Relaxed surfaces of LaY2IrN (Cmcm)

Miller indices refer to the conventional cell with roughly a = 3.6 Å, b = 11.8 Å, c = 9.8 Å. A slab's termination, or an adsorbate's site, needn't be the most stable one. Unless it was free, the lattice is the bulk crystal's, which may come from another functional.

A (010) slab (6 Ir, 6 La, 6 N and 12 Y atoms), relaxed in r2SCAN:
30
Lattice="3.6034 0 0 0 9.7971 0 0 0 34.0333" pbc="T T F"
La 0 2.793 8.829
Y 1.802 5.966 9.555
Y 1.802 9.402 9.584
N 0 4.744 9.956
Ir 1.802 2.015 10.887
Ir 0 7.894 10.967
Y 0 4.121 12.202
Y 0 0.511 12.498
La 1.802 7.316 13.105
N 1.802 4.796 13.731
N 1.802 9.703 14.132
La 1.802 2.343 14.918
Y 0 5.443 15.387
Y 0 9.069 15.671
Ir 1.802 7.052 16.982
Ir 0 2.153 17.051
Y 1.802 4.17 18.362
Y 1.802 0.545 18.646
La 0 7.241 19.115
N 0 4.805 19.901
N 0 9.695 20.302
La 0 2.417 20.928
Y 1.802 5.409 21.535
Y 1.802 9.02 21.831
Ir 1.802 2.995 23.066
Ir 0 6.913 23.146
N 1.802 9.642 24.077
Y 0 4.503 24.449
Y 0 1.068 24.479
La 1.802 7.692 25.204

A (010) slab (12 Ir, 12 La, 12 N and 24 Y atoms), relaxed in r2SCAN with the first 30 atoms held:
60
Lattice="7.2067 0 0 0 9.7971 0 0 0 33.4243" pbc="T T F"
Y 0 0.655 13.342
Y 3.603 0.655 13.342
Y 0 4.244 13.342
Y 3.603 4.244 13.342
La 1.802 7.348 13.951
La 5.405 7.348 13.951
N 1.802 0 14.912
N 5.405 0 14.912
N 1.802 4.899 14.912
N 5.405 4.899 14.912
La 1.802 2.449 15.872
La 5.405 2.449 15.872
Y 0 5.553 16.481
Y 3.603 5.553 16.481
Y 0 9.142 16.481
Y 3.603 9.142 16.481
Ir 0 2.449 17.988
Ir 3.603 2.449 17.988
Ir 1.802 7.348 17.966
Ir 5.405 7.348 17.966
Y 1.802 0.655 19.473
Y 5.405 0.655 19.473
Y 1.802 4.244 19.473
Y 5.405 4.244 19.473
La 0 7.348 20.082
La 3.603 7.348 20.082
N 0 0 21.043
N 3.603 0 21.043
N 0 4.899 21.043
N 3.603 4.899 21.043
La 3.61 7.477 7.644
La 0.01 7.821 7.763
N 3.613 5.686 8.896
N 7.188 9.562 9.139
N 3.603 9.219 9.191
La 3.621 1.889 9.551
La 7.2 2.025 9.639
N 0.032 6.736 9.713
Y 1.871 5.329 10.224
Y 5.348 5.31 10.256
Y 5.446 8.728 10.435
Y 1.767 8.825 10.473
Ir 1.857 2.189 11.654
Ir 5.349 2.527 11.691
Ir 0.014 6.857 11.932
Ir 3.596 6.912 11.95
La 0 2.514 21.999
La 3.603 2.514 22
Y 1.802 5.621 22.594
Y 5.405 5.62 22.594
Y 1.801 9.124 22.653
Y 5.406 9.126 22.654
Ir 3.604 7.312 24.003
Ir 7.206 7.312 24.002
Ir 1.8 2.935 24.311
Ir 5.407 2.934 24.31
Y 0 1.156 25.42
Y 3.604 1.154 25.416
Y 0 4.828 25.437
Y 3.604 4.824 25.432

A (132) slab (10 Ir, 10 La, 10 N and 20 Y atoms), relaxed in r2SCAN:
50
Lattice="8.1734 0 0 -3.4077 11.1896 0 0 0 26.3606" pbc="T T F"
La 0.85 6.293 7.53
Y -0.437 2.35 8.001
Ir 3.368 6.539 8.086
N -0.106 8.359 8.544
Y -2.429 7.977 8.582
Y 2.318 9.146 8.617
N 5.81 2.83 8.94
Y 3.612 3.352 8.905
La -0.713 11.03 8.873
Ir -3.357 11.057 9.199
Ir 1.116 4.489 9.623
La 6.602 4.834 10.126
Y 5.72 1.11 10.359
N 3.367 1.555 10.683
Y 3.377 6.583 10.803
N 5.731 7.263 10.822
Y -0.041 7.974 10.86
Y 1.043 2.111 11.218
Ir 2.279 9.488 11.356
La 5.081 9.728 11.562
La 4.137 3.525 12.483
Y -0.103 11.063 12.525
Ir 6.884 3.617 12.652
N 1.025 0.371 13.18
Y 1.014 5.253 13.158
N 3.408 5.966 13.18
Y 5.801 6.679 13.202
Ir -0.068 8.316 13.709
Y 6.918 0.869 13.836
La 2.678 8.407 13.877
La 1.735 2.204 14.798
Ir 4.537 2.445 15.004
Y -2.401 9.821 15.143
Y 6.856 3.958 15.501
N 1.084 4.669 15.539
Y 3.438 5.349 15.557
N 3.448 10.377 15.678
Y 1.096 10.823 16.001
La 0.213 7.099 16.234
Ir 5.699 7.443 16.737
Ir 1.999 0.876 17.162
N 1.005 9.102 17.421
La 7.528 0.903 17.488
Y 3.204 8.581 17.456
Y 4.497 2.787 17.744
N 6.922 3.573 17.817
Y 1.071 3.956 17.779
Ir 3.448 5.394 18.274
Y -0.922 9.582 18.359
La 5.965 5.64 18.83

A (011) slab (6 Ir, 6 La, 6 N and 12 Y atoms), relaxed in r2SCAN:
30
Lattice="3.6034 0 0 0 15.6954 0 0 0 26.277" pbc="T T F"
La 1.802 1.11 7.848
Y 0 13.42 8.004
Y 1.802 4.95 8.827
N 1.802 14.324 8.987
N 0 6.457 9.227
Ir 0 2.379 9.419
Y 1.802 8.207 9.483
Ir 0 10.43 9.687
La 1.802 12.13 10.756
Y 0 15.317 10.752
Y 1.802 2.648 11.66
La 0 5.821 11.823
Y 0 9.644 12.529
Ir 1.802 15.274 12.963
N 0 3.465 13.138
N 1.802 11.312 13.138
Ir 1.802 7.351 13.314
Y 0 12.981 13.748
La 0 1.108 14.454
Y 1.802 4.281 14.617
Y 0 7.308 15.525
La 1.802 10.495 15.521
Ir 0 12.195 16.59
Y 1.802 14.418 16.794
Ir 0 4.55 16.858
N 0 0.472 17.049
N 1.802 8.301 17.29
Y 1.802 1.979 17.45
Y 0 9.205 18.273
La 1.802 5.819 18.429

A (130) slab (8 Ir, 8 La, 8 N and 16 Y atoms), relaxed in r2SCAN:
40
Lattice="8.1734 0 0 0 9.7971 0 0 0 25.1148" pbc="T T F"
La 5.122 2.449 7.7
Ir 2.555 2.449 8.033
Y 8.04 0.671 8.379
Y 8.04 4.228 8.379
N 5.742 0.08 8.687
N 5.742 4.818 8.687
Y 3.418 5.396 8.87
La 6.557 7.348 8.902
Y 3.418 9.299 8.87
Ir 1.129 7.348 9.177
Ir 8.04 2.449 10.513
La 2.694 2.449 10.663
Y 5.782 0.648 10.958
Y 5.782 4.25 10.958
N 3.387 4.917 11.156
N 3.387 9.778 11.156
Y 1.03 5.577 11.466
Y 1.03 9.118 11.466
La 4.116 7.348 11.757
Ir 6.884 7.348 11.772
Ir 5.722 2.449 13.343
La 0.316 2.449 13.358
Y 3.403 0.679 13.649
Y 3.403 4.22 13.649
N 1.046 0.019 13.958
N 1.046 4.88 13.958
Y 6.823 5.547 14.156
Y 6.823 9.149 14.156
La 1.739 7.348 14.452
Ir 4.566 7.348 14.602
Ir 3.304 2.449 15.938
Y 1.015 0.498 16.244
La 6.049 2.449 16.212
Y 1.015 4.401 16.244
N 6.864 4.979 16.428
N 6.864 9.717 16.428
Y 4.566 5.569 16.736
Y 4.566 9.126 16.736
Ir 1.877 7.348 17.081
La 7.484 7.348 17.415
